Relaxed structures: Pm-3m ScPt(110) on Fm-3m KH(110)

3 cells of ScPt(110) on 2 of KH(110), with [1-11] along [001]; the film is strained by −1.1% and −1.1% in the plane and +1.2% along its normal. The learned potential PET-MAD placed the film on the substrate, for up to three pairs of terminations. DFT then relaxed up to 6 Å on each side of the interface, with the rest of the substrate held and the rest of the film rigid, and the same atoms of each slab alone.

The interface (20 H, 20 K, 15 Pt and 15 Sc atoms), relaxed in r2SCAN+rVV10:
70
Lattice="0 5.6235 0 -7.9528 0 0 0 0 43.2" pbc="T T F"
K -5.963 2.812 6.849
K -1.987 2.812 6.849
H -5.96 0.001 6.982
H -1.984 0.001 6.982
H -3.983 2.812 8.722
H -0.006 2.812 8.722
K -7.943 0.006 8.811
K -3.966 0.006 8.811
H -5.964 0 10.843
H -1.988 0 10.843
K -5.979 2.811 10.785
K -2.002 2.811 10.785
K -3.976 0 12.775
K 0 0 12.775
H -3.976 2.812 12.775
H 0 2.812 12.775
H -5.965 0 14.763
H -1.988 0 14.763
K -5.965 2.812 14.763
K -1.988 2.812 14.763
K -3.976 0 16.752
K 0 0 16.752
H -3.976 2.812 16.752
H 0 2.812 16.752
H -5.965 0 18.74
H -1.988 0 18.74
K -5.965 2.812 18.74
K -1.988 2.812 18.74
K -3.884 0.087 20.655
K -0.098 5.554 20.657
H -0.073 2.737 20.81
H -3.912 2.906 20.812
H -5.968 0.019 22.303
K -5.973 2.835 22.499
H -1.994 0.022 22.779
K -1.998 2.835 23.345
K -7.669 0.576 24.195
K -4.268 5.105 24.198
H -4.554 2.095 24.714
H -7.42 3.59 24.717
Sc -4.639 1.994 26.778
Sc -7.358 3.715 26.781
Sc -2.021 0.046 27.138
Pt -2.024 2.858 27.218
Pt -7.292 0.938 27.256
Pt -4.707 4.777 27.255
Pt -5.999 2.853 29.32
Sc -6.003 0.041 29.358
Pt -3.364 1.008 29.356
Sc -0.683 1.93 29.357
Sc -3.37 3.779 29.357
Pt -0.692 4.705 29.358
Sc -2.031 0.035 31.673
Pt -7.333 0.973 31.673
Sc -4.682 1.91 31.673
Pt -2.031 2.847 31.673
Sc -7.333 3.784 31.673
Pt -4.682 4.722 31.673
Sc -6.013 0.028 33.98
Pt -3.366 0.967 34.031
Sc -0.711 1.902 33.98
Pt -6.016 2.841 34.031
Sc -3.362 3.777 33.98
Pt -0.715 4.716 34.031
Pt -7.341 0.962 36.093
Pt -2.04 2.837 36.093
Pt -4.691 4.711 36.093
Sc -2.038 0.028 36.366
Sc -4.689 1.903 36.366
Sc -7.34 3.777 36.366

The strained slab of Pm-3m ScPt(110) alone (15 Pt and 15 Sc atoms), relaxed in r2SCAN+rVV10:
30
Lattice="0 5.6235 0 -7.9528 0 0 0 0 22.4" pbc="T T F"
Sc -2.024 0.062 6.504
Sc -4.675 1.937 6.504
Sc -7.326 3.811 6.504
Pt -7.326 0.999 6.756
Pt -2.024 2.874 6.756
Pt -4.675 4.748 6.756
Sc -6 0.062 8.879
Pt -3.35 1 8.85
Sc -0.698 1.937 8.879
Pt -6.001 2.874 8.85
Sc -3.349 3.811 8.879
Pt -0.699 4.749 8.85
Sc -2.023 0.062 11.201
Pt -7.325 0.999 11.201
Sc -4.674 1.937 11.201
Pt -2.023 2.874 11.201
Sc -7.325 3.811 11.201
Pt -4.674 4.748 11.201
Sc -6.005 0.054 13.508
Sc -0.703 1.929 13.508
Sc -3.354 3.803 13.508
Pt -3.357 0.993 13.559
Pt -6.008 2.868 13.559
Pt -0.706 4.742 13.559
Pt -7.333 0.989 15.62
Pt -2.031 2.863 15.62
Pt -4.682 4.738 15.62
Sc -2.03 0.055 15.894
Sc -4.681 1.929 15.894
Sc -7.332 3.804 15.894
